Relaxed surfaces of Pd2PAs2Sb (Pca21)

Miller indices refer to the conventional cell with roughly a = 6.1 Å, b = 24.3 Å, c = 6.1 Å. A slab's termination, or an adsorbate's site, needn't be the most stable one. Unless it was free, the lattice is the bulk crystal's, which may come from another functional.

A (010) slab (16 As, 8 P, 16 Pd and 8 Sb atoms), relaxed in RPBE with the first 40 atoms held:
48
Lattice="0 6.2407 0 -6.2422 0 0 0 0 36.9593" pbc="T T F"
Pd -0.539 0.075 6.485
Pd -3.66 3.045 6.485
P -4.554 0.819 6.617
P -1.433 2.301 6.617
As -5.933 3.963 6.716
As -2.812 5.398 6.716
P -4.569 0.858 8.827
P -1.447 2.262 8.827
Pd -2.326 0.014 9.288
Pd -5.447 3.107 9.288
As -2.988 3.826 9.872
As -6.109 5.535 9.872
As -3.037 0.772 11.631
As -6.158 2.348 11.631
Pd -5.366 0.051 12.283
Pd -2.245 3.069 12.283
Sb -4.628 3.861 13.169
Sb -1.507 5.5 13.169
Sb -4.632 0.72 14.843
Sb -1.511 2.401 14.843
Pd -5.33 3.179 15.708
Pd -2.209 6.182 15.708
As -3.009 3.888 16.466
As -6.13 5.473 16.466
As -3.009 0.768 17.994
As -6.13 2.352 17.994
Pd -5.33 0.059 18.752
Pd -2.209 3.061 18.752
Sb -4.632 3.84 19.617
Sb -1.511 5.521 19.617
Sb -4.628 0.741 21.29
Sb -1.507 2.38 21.29
Pd -5.366 3.172 22.176
Pd -2.245 6.189 22.176
As -3.037 3.892 22.829
As -6.158 5.469 22.829
As -2.988 0.706 24.587
As -6.109 2.414 24.587
Pd -2.326 3.134 25.171
Pd -5.447 6.227 25.171
P -4.594 3.974 25.608
P -1.458 5.411 25.645
As -2.98 2.281 27.684
P -4.737 3.949 27.8
P -1.61 5.462 27.833
Pd -3.888 6.198 27.848
Pd -0.728 3.205 27.976
As -6.153 0.872 28.249
